Relaxed structures: amorphous B38Y34Si28 oxynitride with 20% N

A learned potential made each cell by melting and quenching, and DFT then relaxed it at 0 K.

A cell of the glass, with its volume free (B16N12O49Si11Y14), relaxed in r2SCAN+rVV10:
102
Lattice="10.8076 0 0 0 10.8076 0 0 0 10.8076" pbc="T T T"
B 5.938 4.486 0.115
O 4.435 0.021 0.361
Y 5.909 1.756 0.356
O 9.38 3.018 0.383
B 8.158 10.535 0.42
O 7.738 7.798 0.543
O 8.129 1.08 0.72
B 9.354 1.775 0.926
N 9.183 9.732 0.943
B 9.01 8.271 1.052
N 1.729 3.003 1.236
O 6.513 4.012 1.239
O 2.854 9.023 1.165
O 1.935 6.057 1.343
O 4.62 6.118 1.405
N 10.411 1.058 1.563
O 9.894 7.426 1.55
B 10.135 10.454 1.816
O 4.31 2.246 2.055
Y 1.155 7.925 2.147
Si 1.038 1.838 2.225
Y 3.362 4.404 2.214
Y 6.756 6.419 2.282
Y 3.941 10.543 2.57
O 10.697 9.753 2.817
O 1.992 0.69 2.879
N 5.534 8.686 2.899
O 6.003 1.28 3.191
B 5.048 2.461 3.196
O 7.902 8.233 3.308
B 6.808 9.01 3.484
B 4.735 7.739 3.591
O 8.906 2.322 3.655
N 0.621 2.674 3.726
O 1.921 4.88 3.807
O 7.996 5.372 3.789
O 3.354 8.087 3.761
B 9.995 3.039 3.854
B 0.813 4.173 3.929
N 4.977 3.569 4.056
O 5.164 6.542 4.091
N 10.2 4.466 4.203
B 9.254 5.531 4.289
B 6.468 0.671 4.382
O 0.968 8.061 4.427
N 6.92 10.131 4.469
Y 7.286 3.367 4.585
O 3.767 0.048 4.714
Y 9.646 9.035 4.685
O 9.567 6.672 5.033
Si 2.411 7.96 5.084
Y 1.755 1.131 5.154
O 6.516 1.465 5.459
O 10.753 10.735 5.648
Y 4.519 5.057 5.791
B 6.603 9.578 5.82
O 2.696 6.567 5.905
O 7.604 8.611 6.146
Si 4.006 10.314 6.241
O 2.828 9.02 6.271
B 1.808 5.558 6.422
O 2.408 4.351 6.502
Si 10.067 6.764 6.62
O 7.697 3.458 6.65
N 5.549 9.873 6.683
O 10.383 8.33 6.807
O 3.128 0.638 7.011
O 6.144 6.408 6.975
O 0.561 1.864 7.058
N 0.572 5.854 7.057
Si 10.466 0.473 7.189
Si 7.269 7.506 7.289
O 8.638 6.511 7.425
O 8.924 0.603 7.563
Y 7.005 1.516 7.569
O 5.213 3.944 7.689
Y 0.704 3.756 8.122
Y 1.335 8.424 8.231
Y 7.328 4.8 8.266
O 0.535 10.441 8.308
O 2.9 2.986 8.716
O 7.245 8.202 8.744
Si 4.469 3.112 8.848
Y 2.282 0.892 9.005
O 5.155 1.62 8.984
O 9.399 4.111 9.052
O 2.923 9.558 9.363
O 7.526 2.807 9.591
O 0.762 2.281 9.877
B 8.797 3.289 9.945
O 3.326 6.201 9.876
O 0.941 7.263 9.976
O 1.247 4.56 10.16
N 6.165 5.684 10.18
Si 6.744 8.528 10.231
O 4.843 3.637 10.416
N 5.096 8.225 10.471
O 7.061 10.144 10.494
Si 1.812 6.048 10.55
Si 4.762 6.532 10.622
Si 3.824 9.376 10.697
B 1.227 3.228 10.759

A cell of the glass, with its volume free (B15N12O48Si12Y13), relaxed in r2SCAN+rVV10:
100
Lattice="10.7693 0 0 0 10.7693 0 0 0 10.7693" pbc="T T T"
O 4.588 9.031 0.394
O 4.575 5.263 0.462
O 6.469 0.219 0.891
O 1.817 6.957 1.033
O 10.01 2.117 1.143
Si 1.603 8.565 1.317
O 0.017 9.038 1.338
O 6.639 6.05 1.383
B 5.23 6.132 1.377
B 7.181 10 1.431
O 2.237 3.39 1.644
N 8.783 5.158 1.688
B 7.368 4.886 1.772
O 8.515 10.306 1.753
Si 4.945 8.632 1.936
O 6.647 8.83 1.935
Y 7.943 1.861 2.072
N 4.562 7.016 2.21
N 6.743 3.745 2.253
B 3.262 2.884 2.394
O 3.252 1.459 2.527
Y 2.52 5.494 2.542
Si 9.89 9.722 2.496
Y 0.641 2.342 2.791
O 2.085 8.741 2.868
O 0.417 4.631 3.032
O 5.786 1.556 3.144
Si 9.578 4.623 3.105
N 4.35 9.751 3.098
O 10.568 0.241 3.197
N 4.05 3.759 3.166
Y 7.897 7.271 3.156
Si 4.424 0.653 3.378
Si 5.624 3.277 3.388
O 9.211 3.07 3.585
O 9.46 8.679 3.632
B 3.11 9.113 3.805
O 8.9 5.603 4.259
O 2.144 6.09 4.658
O 2.536 10.165 4.727
O 1.25 1.874 4.848
O 3.553 8.061 4.754
O 6.147 3.465 4.918
O 6.817 7.682 4.904
O 4.252 0.94 5.046
B 3.15 6.853 5.156
Y 0.351 10.598 5.352
B 3.475 10.715 5.61
Y 8.072 4.3 5.769
O 6.774 10.192 6.018
B 1.689 2.189 6.101
Si 6.838 8.537 6.23
O 10.255 3.94 6.31
O 3.752 6.254 6.307
O 9.29 0.358 6.416
O 2.609 3.169 6.372
Y 1.249 5.116 6.568
Y 4.836 3.017 6.688
Si 7.732 0.424 6.903
N 3.539 10.25 6.941
O 1.081 1.397 7.093
O 7.581 2.059 7.06
O 6.159 4.79 7.145
O 8.198 8.347 7.117
N 1.237 9.325 7.118
O 5.67 7.984 7.263
B 2.615 9.173 7.271
Y 9.878 2.342 7.621
O 0.657 7.007 7.634
Si 4.38 7.103 7.552
O 5.138 1.124 7.723
B 0.397 8.346 7.754
O 8.349 5.258 7.852
O 3.148 8.09 8.022
B 4.238 0.11 8.061
B 7.042 5.115 8.116
O 7.68 10.5 8.461
Si 8.491 9.017 8.588
N 1.831 4.662 8.808
N 10.261 8.935 8.763
O 4.337 6.116 8.852
Y 1.262 0.12 9.184
O 4.865 3.362 9.25
B 1.884 3.428 9.285
N 4.013 10.636 9.432
O 10.058 1.051 9.47
O 6.649 5.23 9.476
O 9.764 3.595 9.57
Y 1.915 6.707 9.614
O 1.88 2.214 9.668
Si 5.044 4.884 9.715
Y 5.925 1.312 9.79
B 9.798 7.957 9.798
N 8.365 7.995 9.939
Y 8.848 5.588 10.165
O 10.562 6.899 10.208
Si 9.47 2.241 10.41
B 3.597 9.677 10.431
O 7.839 2.194 10.588
N 2.203 9.398 10.711

A cell of the glass, with its volume free (B16N12O49Si11Y14), relaxed in r2SCAN+rVV10:
102
Lattice="10.6956 0 0 0 10.6956 0 0 0 10.6956" pbc="T T T"
O 0.118 2.175 0.063
O 5.835 6.241 0.355
Si 8.982 9.785 0.525
O 5.86 10.294 0.619
O 4.039 8.516 0.747
O 10.477 9.986 0.896
N 6.822 1.82 0.995
O 2.469 3.062 0.988
O 1.874 7.482 1.016
B 6.812 0.412 1.126
O 8.978 3.034 1.151
Y 6.271 8.121 1.163
B 2.805 8.478 1.345
Y 1.229 0.825 1.417
O 8.893 5.72 1.404
B 7.868 2.479 1.692
Y 4.614 2.587 1.735
O 7.965 10.422 1.706
B 2.198 4.094 1.884
O 1.009 4.69 1.971
O 3.551 0.725 2.31
N 2.33 9.394 2.301
O 3.311 4.437 2.642
O 7.961 7.957 2.645
Si 8.663 6.521 2.77
B 3.382 10.184 2.82
Y 9.974 4.047 3.029
O 7.922 2.691 3.074
O 0.313 1.995 3.215
O 3.498 6.895 3.289
Y 1.123 7.789 3.478
B 3.796 5.367 3.631
O 10.083 6.508 3.55
O 5.337 2.323 3.713
O 5.187 5.121 3.657
O 10.495 9.612 3.652
O 7.758 5.528 3.774
O 4.186 9.574 3.878
Y 8.375 9.631 4.064
Si 6.829 2.068 4.167
Si 4.284 7.954 4.308
O 7.08 0.508 4.361
N 5.911 7.53 4.374
Si 6.335 5.839 4.51
B 0.069 1.966 4.584
B 0.478 10.223 4.7
O 3.107 5.233 4.989
O 1.568 9.534 5.135
O 10.57 3.221 5.193
N 10.611 0.746 5.316
O 2.907 1.871 5.421
O 7.242 2.953 5.493
B 2.634 6.413 5.589
B 6.518 8.153 5.552
O 3.476 7.574 5.694
O 7.874 7.706 5.667
Y 4.258 0.368 5.879
N 1.326 6.663 5.962
O 6.239 5.463 6.071
O 9.208 9.619 6.235
N 5.871 9.099 6.331
Y 2.173 3.454 6.395
B 6.545 2.651 6.67
O 5.828 1.512 6.817
Si 9.911 0.316 6.881
B 0.313 6.218 6.897
Si 8.825 8.148 6.974
Y 1.55 8.649 7.229
O 8.824 1.397 7.421
Y 9.254 3.595 7.357
O 0.398 4.908 7.37
N 10.166 7.282 7.439
Si 6.601 5.115 7.632
B 6.415 9.298 7.624
O 2.908 10.646 7.715
N 6.794 3.44 7.831
O 1.148 2.227 8.009
O 8.056 5.699 7.996
N 0.289 10.374 7.99
N 7.666 8.702 8.113
Si 1.548 0.685 8.453
O 3.375 3.454 8.51
O 5.373 5.751 8.503
O 5.773 10.095 8.556
Y 6.833 1.383 8.989
O 2.477 8.137 9.181
B 4.279 2.97 9.394
B 8.073 9.106 9.413
N 9.565 3.847 9.565
O 4.658 1.678 9.655
Y 1.304 3.787 9.7
Y 3.966 10.142 9.785
O 8.355 10.492 9.786
O 0.776 6.044 9.869
Y 9.247 6.114 9.852
O 2.078 0.566 10.015
Si 4.873 5.491 10.03
O 3.276 5.796 10.18
Si 2.087 6.923 10.176
O 4.912 3.867 10.336
B 9.717 2.968 10.63
N 8.342 8.304 10.565

A cell of the glass, with its volume free (B14N12O46Si11Y14), relaxed in r2SCAN+rVV10:
97
Lattice="10.5282 0 0 0 10.5282 0 0 0 10.5282" pbc="T T T"
Y 4.796 3.328 0.257
N 5.673 5.425 0.339
O 9.87 9.66 0.624
B 8.947 2.658 0.681
O 7.571 2.792 0.761
Y 1.15 2.451 0.996
Y 3.636 0.093 1.146
Y 7.628 8.506 1.24
O 2.764 6.003 1.319
O 1.403 8.069 1.374
B 5.372 6.176 1.496
O 1.427 0.226 1.565
O 9.584 1.807 1.555
O 3.318 2.231 1.565
N 5.572 7.581 1.642
Si 0.572 9.399 1.706
B 7.032 3.428 1.886
O 5.806 3.01 2.265
O 7.749 4.49 2.348
O 0.804 3.991 2.371
Si 2.224 7.072 2.409
B 4.796 8.44 2.392
O 4.924 5.454 2.643
N 5.088 9.815 2.715
O 3.424 8.114 2.845
O 8.273 7.088 3.034
O 10.463 9.199 3.161
O 7.764 9.923 3.184
Y 9.513 0.693 3.369
Si 8.066 5.545 3.521
Si 0.56 4.895 3.66
N 1.338 6.433 3.651
Y 4.244 2.279 3.831
Si 6.288 10.183 3.866
O 2.873 0.4 4.015
O 8.286 2.193 4.245
Si 5.166 5.533 4.229
N 9.51 5.159 4.287
N 6.052 1.198 4.526
O 6.767 5.468 4.594
Y 9.935 7.567 4.58
O 0.494 1.422 4.845
O 4.304 6.71 4.913
B 7.172 1.895 5.043
O 1.193 4.16 5.001
O 4.553 4.216 5.022
Y 3.738 8.923 5.076
O 6.008 9.12 5.125
Si 1.988 0.923 5.31
Y 9.692 3.176 5.657
Y 2.515 5.668 5.825
O 3.021 2.011 5.967
O 1.607 7.802 5.988
N 10.231 9.274 6.184
B 1.135 9.083 6.323
N 7.314 2.369 6.413
N 2.081 10.167 6.461
O 8.167 7.086 6.617
B 9.247 10.022 6.658
N 8.103 0.032 7.041
Y 5.943 4.032 7.051
O 8.959 4.78 7.06
O 4.361 8.167 7.146
B 8.909 6.145 7.218
Y 6.593 8.697 7.194
B 7.565 1.361 7.386
O 1.995 4.448 7.649
O 10.304 2.261 7.651
O 4.06 5.578 7.734
Y 3.358 1.003 8.004
O 5.38 10.495 7.976
O 9.986 6.52 8.092
O 4.157 3.237 8.303
B 3.229 4.359 8.343
Si 4.234 7.126 8.343
B 0.358 1.531 8.642
Y 0.013 4.284 8.616
O 7.19 1.616 8.719
O 6.728 4.98 8.736
O 5.75 7.128 9.006
O 10.261 0.42 9.179
O 1.534 1.97 9.236
Si 6.187 0.452 9.329
N 2.873 7.363 9.358
N 0.659 8.648 9.375
B 2.135 8.67 9.417
B 6.132 5.832 9.599
Si 10.23 7.214 9.564
O 2.827 9.826 9.617
O 2.954 4.598 9.815
B 10.433 9.805 9.85
O 0.707 5.984 10.139
O 6.91 9.779 10.085
O 4.973 1.162 10.189
Si 2.346 6.042 10.299
O 8.87 7.338 10.348
O 9.775 3.317 10.353

A cell of the glass, with its volume free (B16N12O49Si11Y14), relaxed in r2SCAN+rVV10:
102
Lattice="10.7104 0 0 0 10.7104 0 0 0 10.7104" pbc="T T T"
O 2.717 6.117 0.298
O 3.991 1.902 0.375
O 6.763 3.241 0.425
Y 0.327 5.386 0.487
O 0.971 1.097 0.628
B 2.112 7.544 0.691
N 1.808 3.387 0.797
O 3.14 8.517 0.795
N 8.515 9.563 0.797
O 8.136 1.255 0.872
Si 8.332 2.885 0.884
Si 3.526 3.421 0.857
O 6.396 5.771 1.036
Y 5.254 7.919 1.074
Y 2.959 10.684 1.261
B 8.819 0.093 1.409
O 9.421 6.472 1.483
Y 10.237 8.397 1.78
N 5.199 10.21 1.762
O 1.526 7.138 1.988
O 8.796 3.452 2.285
N 4.142 4.003 2.315
N 9.652 0.291 2.592
Y 0.495 2.207 2.577
O 0.529 4.646 2.738
Y 7.969 5.527 2.701
O 5.806 1.884 2.834
O 2.303 1.1 3.022
Y 2.674 5.595 2.974
Si 5.761 0.274 3.129
O 4.417 7.182 3.105
Si 5.274 3.351 3.358
O 7.213 10.484 3.637
O 6.542 4.208 3.891
Si 8.696 0.353 3.987
B 0.077 4.989 3.98
N 0.003 8.364 4.024
O 2.802 9.299 4.048
O 7.331 7.048 4.254
Si 3.875 8.04 4.337
O 9.532 4.991 4.439
O 4.955 0.156 4.644
O 4.357 3.06 4.714
Si 1.507 8.492 4.757
O 8.662 1.703 4.859
O 1.02 2.565 4.896
N 1.312 5.017 4.948
Y 2.883 1.283 5.038
N 2.576 7.127 5.041
B 10.308 9.227 5.081
O 9.157 9.966 5.189
O 5.036 8.585 5.323
B 6.79 6.772 5.359
Y 7.965 3.577 5.615
B 0.958 3.716 5.568
B 5.424 9.904 5.589
B 1.997 6.01 5.756
N 0.745 9.403 6.02
B 4.705 3.063 6.106
O 6.277 6.364 6.446
N 6.026 2.984 6.539
O 6.117 10.152 6.683
O 3.529 2.891 6.781
O 0.365 3.863 6.816
O 2.35 0.557 7.109
O 2.019 5.887 7.118
O 10.26 6.589 7.083
O 8.054 8.282 7.343
Y 8.231 10.544 7.305
Si 1.001 10.414 7.361
Si 0.524 5.38 7.587
O 10.383 0.557 7.708
O 7.866 1.997 7.743
B 6.479 2.313 7.711
O 8.608 4.468 7.654
Si 9.237 7.45 8.03
O 3.838 8.745 8.065
Y 5.821 7.87 8.154
Y 9.968 2.715 8.516
B 7.983 5.201 8.601
Y 3.404 1.92 8.688
O 5.652 1.866 8.725
O 1.582 9.462 8.71
O 10.139 8.595 8.763
B 3.156 9.548 8.833
O 0.351 4.936 9.079
O 6.767 4.863 9.143
O 8.518 6.406 9.057
O 1.327 2.294 9.317
B 0.661 8.558 9.413
O 7.555 10.458 9.405
O 3.56 10.558 9.644
O 4.677 6.766 9.789
O 6.693 8.468 10.187
N 4.333 4.413 10.325
B 3.849 5.795 10.262
B 7.671 9.445 10.354
O 9.414 3.373 10.506
N 0.908 7.827 10.544
Si 6.046 4.675 10.592
Y 6.033 0.947 10.702
B 1.347 2.26 10.697

A cell of the glass, with its volume free (B15N12O48Si12Y13), relaxed in r2SCAN+rVV10:
100
Lattice="10.6311 0 0 0 10.6311 0 0 0 10.6311" pbc="T T T"
N 7.749 2.755 0.163
O 9.973 1.792 0.253
O 0.375 7.462 0.267
Si 7.964 8.807 0.288
B 5.355 8.039 0.352
O 1.726 2.898 0.548
N 3.68 10.123 0.604
N 6.4 8.873 0.742
B 9.024 2.638 0.854
Si 6.506 3.713 0.937
O 4.914 6.826 0.889
O 1.424 0.161 1.313
O 9.095 9.444 1.339
B 2.794 0.273 1.387
Si 8.988 4.99 1.522
Y 5.511 0.34 1.586
O 7.31 4.969 1.621
O 1.579 5.666 1.711
Si 0.541 6.931 1.814
O 5.822 2.725 2.01
N 9.385 3.363 2.036
B 4.377 6.352 2.038
O 3.851 5.058 2.161
B 8.945 10.511 2.244
O 3.371 1.174 2.308
B 2.447 4.838 2.357
O 7.69 0.385 2.519
Y 0.872 2.08 2.472
N 9.628 6.327 2.452
O 1.16 8.056 2.748
O 9.992 0.34 2.938
O 2.137 3.796 3.155
O 4.302 7.107 3.153
O 5.493 9.56 3.265
Y 4.217 2.902 3.592
B 9.13 6.926 3.707
Y 8.015 2.451 3.892
Si 4.927 8.265 4.045
O 9.195 8.255 4.04
Y 0.698 9.496 4.175
Y 7.37 9.639 4.428
O 1.305 1.091 4.506
O 8.56 6.071 4.729
N 6.051 2.528 4.778
O 6.27 7.75 4.832
O 3.735 8.906 4.981
O 8.501 0.73 5.2
O 9.288 3.554 5.236
O 2.852 6.144 5.2
O 0.415 5.548 5.301
O 3.466 0.915 5.362
B 2.134 1.406 5.542
Si 9.556 5.053 5.626
N 4.236 4.236 5.801
B 3.998 5.63 5.788
Si 4.211 10.194 5.88
O 5.821 10.408 5.857
Si 1.51 6.471 6.034
Si 5.636 3.269 6.206
N 1.198 8.105 6.17
O 10.511 10.02 6.296
Y 6.925 6.381 6.549
O 4.741 6.551 6.515
Si 9.225 0.359 6.555
N 1.858 2.197 6.684
O 6.857 4.185 6.83
B 0.204 8.75 6.953
O 9.216 5.482 7.203
O 9.742 1.673 7.305
O 8.189 9.986 7.33
O 4.001 9.808 7.449
O 4.991 2.376 7.487
O 1.833 5.942 7.609
Si 0.607 2.126 7.746
Y 3.158 3.766 7.809
Y 5.932 0.393 7.995
Y 3.474 7.612 8.014
O 7.653 7.88 8.189
N 10.128 8.432 8.153
B 8.715 8.966 8.308
O 7.534 1.865 8.549
Y 8.351 3.879 8.546
N 0.397 3.521 8.755
O 4.213 5.476 8.933
N 6.684 5.835 8.977
O 0.973 1.109 9.099
Y 0.025 6.207 9.112
B 7.463 6.954 9.26
B 5.452 5.223 9.457
O 2.293 8.879 9.53
O 8.594 9.641 9.626
O 4.559 8.375 9.828
B 7.183 1.769 9.862
Si 0.677 2.47 10.095
O 6.196 0.909 10.184
B 3.421 9.206 10.236
Y 0.352 9.689 10.264
O 5.506 4.153 10.373
O 8.211 7.256 10.396
O 9.457 5.019 10.557
